Relaxed structures: Pmn21 Cu2ZnSiS4(010) on P42/nmc ZrO2(101)

2 cells of Cu2ZnSiS4(010) on 4 of ZrO2(101), with [100] along [1-1-1]; the film is strained by +2.7% and −0.3% in the plane and −0.7% along its normal. The learned potential PET-MAD placed the film on the substrate, for up to three pairs of terminations. DFT then relaxed up to 6 Å on each side of the interface, with the rest of the substrate held and the rest of the film rigid, and the same atoms of each slab alone.

The interface (24 Cu, 112 O, 48 S, 12 Si, 12 Zn and 56 Zr atoms), relaxed in r2SCAN+rVV10:
264
Lattice="3.5958 6.3232 0 -10.7875 6.3232 0 0 0 51.84" pbc="T T F"
O -9.009 5.756 6.778
O -5.413 5.756 6.778
O -1.818 5.756 6.778
O 1.778 5.756 6.778
O -3.594 2.259 6.993
O 0.002 2.259 6.993
O -7.19 8.582 6.993
O -3.594 8.582 6.993
Zr -1.803 1.315 7.607
Zr -8.994 7.638 7.607
Zr -5.399 7.638 7.607
Zr -1.803 7.638 7.607
Zr -7.173 4.576 7.724
Zr -3.577 4.576 7.724
Zr 0.019 4.576 7.724
Zr -7.173 10.899 7.724
O -5.387 3.701 8.296
O -1.791 3.701 8.296
O 1.805 3.701 8.296
O -5.387 10.024 8.296
O -0.009 0.112 8.555
O -7.2 6.436 8.555
O -3.604 6.436 8.555
O -0.009 6.436 8.555
O -1.803 1.536 9.691
O -8.995 7.86 9.691
O -5.399 7.86 9.691
O -1.803 7.86 9.691
O -7.187 4.298 9.959
O -3.591 4.298 9.959
O 0.005 4.298 9.959
O -7.187 10.621 9.959
Zr 0.002 0.289 10.606
Zr -5.392 3.415 10.552
Zr -1.796 3.415 10.552
Zr 1.799 3.415 10.552
Zr -7.19 6.612 10.606
Zr -3.594 6.612 10.606
Zr 0.002 6.612 10.606
Zr -5.392 9.738 10.552
O -8.988 5.743 11.178
O -5.393 5.743 11.178
O -1.797 5.743 11.178
O 1.799 5.743 11.178
O -3.597 2.171 11.458
O -0.001 2.171 11.458
O -7.193 8.495 11.458
O -3.597 8.495 11.458
O -5.394 3.611 12.641
O -1.798 3.611 12.641
O 1.798 3.611 12.641
O -5.394 9.934 12.641
O 0 0.022 12.936
O -7.192 6.346 12.936
O -3.596 6.346 12.936
O 0 6.346 12.936
Zr -3.596 2.328 13.528
Zr 0 2.328 13.528
Zr -8.99 5.489 13.528
Zr -5.394 5.489 13.528
Zr -1.798 5.489 13.528
Zr 1.798 5.489 13.528
Zr -7.192 8.651 13.528
Zr -3.596 8.651 13.528
O -1.798 1.471 14.12
O -8.99 7.795 14.12
O -5.394 7.795 14.12
O -1.798 7.795 14.12
O -3.596 4.206 14.415
O 0 4.206 14.415
O -7.192 10.53 14.415
O -3.596 10.53 14.415
O -8.99 5.655 15.599
O -5.394 5.655 15.599
O -1.798 5.655 15.599
O 1.798 5.655 15.599
O 0 2.067 15.894
O -7.192 8.39 15.894
O -3.596 8.39 15.894
O 0 8.39 15.894
Zr -1.798 1.211 16.486
Zr -7.192 4.372 16.486
Zr -3.596 4.372 16.486
Zr 0 4.372 16.486
Zr -8.99 7.534 16.486
Zr -5.394 7.534 16.486
Zr -1.798 7.534 16.486
Zr -7.192 10.696 16.486
O -5.394 3.516 17.078
O -1.798 3.516 17.078
O 1.798 3.516 17.078
O -5.394 9.839 17.078
O -7.192 6.251 17.373
O -3.596 6.251 17.373
O 0 6.251 17.373
O -7.192 12.575 17.373
O -1.798 1.377 18.557
O -8.99 7.7 18.557
O -5.394 7.7 18.557
O -1.798 7.7 18.557
O -3.596 4.112 18.852
O 0 4.112 18.852
O -7.192 10.435 18.852
O -3.596 10.435 18.852
Zr 0 0.094 19.444
Zr -5.394 3.256 19.444
Zr -1.798 3.256 19.444
Zr 1.798 3.256 19.444
Zr -7.192 6.417 19.444
Zr -3.596 6.417 19.444
Zr 0 6.417 19.444
Zr -5.394 9.579 19.444
O -8.99 5.561 20.036
O -5.394 5.561 20.036
O -1.798 5.561 20.036
O 1.798 5.561 20.036
O 0 1.973 20.331
O -7.192 8.296 20.331
O -3.596 8.296 20.331
O 0 8.296 20.331
O -5.404 3.412 21.507
O -1.748 3.41 21.529
O 1.792 3.418 21.51
O -5.347 9.738 21.528
O -7.198 6.147 21.805
O -0.005 6.139 21.804
O -3.609 6.194 21.794
O -7.208 12.521 21.802
Zr -9.018 5.313 22.331
Zr -1.829 5.31 22.326
Zr -3.635 2.162 22.395
Zr -0.025 2.151 22.433
Zr -5.398 5.3 22.434
Zr 1.795 5.298 22.442
Zr -7.223 8.488 22.398
Zr -3.616 8.478 22.432
O -1.85 1.285 23.021
O -9.002 7.599 23.011
O -5.433 7.614 23.011
O -1.808 7.584 23.013
O -3.619 4.059 23.204
O -7.203 10.387 23.218
O 0.132 4.011 23.361
O -3.462 10.334 23.354
O -8.962 5.417 24.354
O -1.801 5.397 24.354
O -5.245 5.526 24.519
O 1.957 5.517 24.537
O -0.038 1.784 24.746
O -7.239 8.311 24.662
O -0.062 8.329 24.675
O -3.62 8.113 24.752
Zr -1.834 7.247 25.243
Zr -9.021 7.273 25.244
Zr -3.577 4.248 25.288
Zr -5.541 7.462 25.318
Zr 1.632 7.456 25.315
Zr -7.163 10.578 25.298
Zr -0.007 4.245 25.422
Zr -7.192 4.271 25.42
O -5.393 9.616 25.849
O -1.795 3.28 25.897
O 1.829 3.283 26.036
O -0.043 6.204 26.019
O -5.355 3.34 26.051
O -7.208 6.212 26.074
O -3.201 5.977 26.326
O -6.757 12.314 26.325
Cu -5.226 3.091 28.112
Cu -8.865 9.344 28.108
S 1.796 7.317 28.162
S -5.338 7.451 28.16
S 0.001 4.253 28.272
Cu -3.424 6.233 28.302
S -3.652 10.467 28.263
Cu -7.018 12.514 28.298
S -1.589 7.335 29.026
Si 0.237 6.187 29.133
S -7.057 10.375 29.067
Si -5.178 9.331 29.189
Zn -1.633 3.014 29.349
S -3.633 4.222 29.283
Zn -6.983 6.212 29.283
S -9.003 7.404 29.265
Zn -2.51 7.774 31.141
S 0.855 5.85 31.158
S -4.554 8.956 31.194
Zn -7.913 10.953 31.164
Si -4.289 4.602 31.294
Si -9.666 7.777 31.287
S -0.736 2.538 31.426
S -6.142 5.697 31.393
S -4.493 2.723 32.33
Cu -0.744 4.671 32.29
S -2.765 5.732 32.317
S -9.87 5.888 32.313
Cu -6.173 7.804 32.309
Cu 1.018 7.816 32.306
S -8.163 8.902 32.335
Cu -4.367 10.957 32.294
S 0.017 4.308 34.436
S 1.728 7.304 34.435
S -5.377 7.47 34.436
S -3.666 10.466 34.435
Cu -5.224 3.074 34.482
Cu -10.618 6.235 34.482
Cu -3.454 6.212 34.482
Cu -8.847 9.373 34.482
S -1.641 7.281 35.403
S -7.035 10.442 35.403
Si 0.217 6.185 35.478
Si -5.177 9.347 35.478
Zn -1.574 3.02 35.598
S -3.618 4.231 35.63
Zn -6.968 6.181 35.598
S -9.012 7.393 35.63
S 0.878 5.81 37.478
Zn -2.474 7.761 37.517
S -4.516 8.972 37.478
Zn -7.868 10.923 37.517
Si -4.277 4.602 37.631
Si -9.671 7.763 37.631
S -0.74 2.537 37.709
S -6.134 5.699 37.709
Cu -0.729 4.658 38.628
Cu -6.123 7.819 38.628
Cu 1.044 7.788 38.629
Cu -4.35 10.95 38.629
S -4.475 2.726 38.675
S -2.768 5.722 38.677
S -9.869 5.887 38.675
S -8.162 8.884 38.677
Cu -5.239 3.074 40.82
S 0.012 4.295 40.773
Cu -10.633 6.236 40.82
Cu -3.466 6.207 40.824
S 1.736 7.317 40.771
S -5.382 7.456 40.773
Cu -8.86 9.369 40.824
S -3.658 10.478 40.771
S -1.644 7.28 41.72
S -7.038 10.441 41.72
Si 0.212 6.187 41.784
Si -5.181 9.349 41.784
Zn -1.607 3.036 41.962
S -3.645 4.237 41.967
Zn -7.001 6.197 41.962
S -9.039 7.399 41.967
S 0.888 5.801 43.782
S -4.506 8.962 43.782
Zn -2.434 7.738 43.876
Zn -7.828 10.9 43.876
Si -4.247 4.589 44.011
Si -9.641 7.751 44.011
S -0.733 2.527 44.104
S -6.127 5.688 44.104
Cu -2.748 1.618 44.409
Cu -0.96 4.723 44.413
Cu -8.142 4.78 44.409
Cu -6.354 7.885 44.413
S -4.512 2.751 45.068
S -2.795 5.743 45.067
S -9.906 5.913 45.068
S -8.189 8.905 45.067

The strained slab of Pmn21 Cu2ZnSiS4(010) alone (24 Cu, 48 S, 12 Si and 12 Zn atoms), relaxed in r2SCAN+rVV10:
96
Lattice="3.5958 6.3232 0 -10.7875 6.3232 0 0 0 30.24" pbc="T T F"
S -0.026 4.336 6.608
S 1.695 7.337 6.611
S -5.42 7.498 6.609
S -3.699 10.498 6.611
Cu 1.755 3.2 7.235
Cu 3.54 6.304 7.235
Cu -3.639 6.362 7.235
Cu -1.854 9.466 7.234
S -1.641 7.279 7.577
S -7.035 10.44 7.577
Si 0.248 6.175 7.67
Si -5.146 9.336 7.67
Zn -1.544 3.006 7.8
Zn -6.937 6.168 7.8
S -3.614 4.227 7.88
S -9.007 7.388 7.88
S 0.837 5.831 9.712
Zn -2.52 7.789 9.714
S -4.557 8.992 9.713
Zn -7.914 10.95 9.714
Si -4.286 4.613 9.888
Si -9.68 7.774 9.888
S -0.751 2.543 9.95
S -6.144 5.705 9.95
S -4.49 2.721 10.902
Cu -0.757 4.66 10.856
S -2.766 5.746 10.905
S -9.884 5.883 10.902
Cu -6.151 7.822 10.856
Cu 1.024 7.803 10.857
S -8.16 8.907 10.905
Cu -4.37 10.965 10.857
Cu -5.231 3.076 13.049
S 0.01 4.311 13.002
Cu -10.625 6.238 13.049
Cu -3.461 6.215 13.049
S 1.721 7.307 13.002
S -5.384 7.473 13.002
Cu -8.854 9.376 13.049
S -3.673 10.469 13.002
Si 0.21 6.188 14.045
S -1.648 7.283 13.97
Si -5.184 9.35 14.045
S -7.042 10.445 13.97
Zn -1.581 3.022 14.164
S -3.625 4.234 14.197
Zn -6.975 6.184 14.164
S -9.019 7.396 14.197
S 0.871 5.813 16.045
S -4.523 8.974 16.045
Zn -2.481 7.764 16.083
Zn -7.875 10.925 16.083
Si -4.284 4.604 16.198
Si -9.678 7.766 16.198
S -0.747 2.54 16.276
S -6.141 5.701 16.276
S -4.482 2.728 17.242
Cu -0.736 4.66 17.195
S -2.775 5.725 17.244
S -9.876 5.89 17.242
Cu -6.13 7.822 17.195
Cu 1.037 7.791 17.196
S -8.169 8.886 17.244
Cu -4.357 10.952 17.196
S 0.005 4.297 19.34
S 1.729 7.319 19.338
S -5.389 7.459 19.34
S -3.665 10.481 19.338
Cu -5.246 3.077 19.386
Cu -10.64 6.238 19.386
Cu -3.473 6.21 19.391
Cu -8.867 9.371 19.391
S -1.651 7.282 20.287
S -7.045 10.444 20.287
Si 0.205 6.19 20.351
Si -5.189 9.351 20.351
Zn -1.614 3.038 20.529
S -3.652 4.24 20.533
Zn -7.008 6.2 20.529
S -9.046 7.402 20.533
S 0.881 5.803 22.349
S -4.513 8.965 22.349
Zn -2.441 7.741 22.443
Zn -7.835 10.902 22.443
Si -4.254 4.592 22.578
Si -9.648 7.753 22.578
S -0.74 2.53 22.67
S -6.134 5.691 22.67
Cu -2.755 1.621 22.976
Cu -0.967 4.726 22.979
Cu -8.149 4.782 22.976
Cu -6.361 7.887 22.979
S -4.519 2.754 23.635
S -2.802 5.746 23.633
S -9.913 5.916 23.635
S -8.196 8.908 23.633
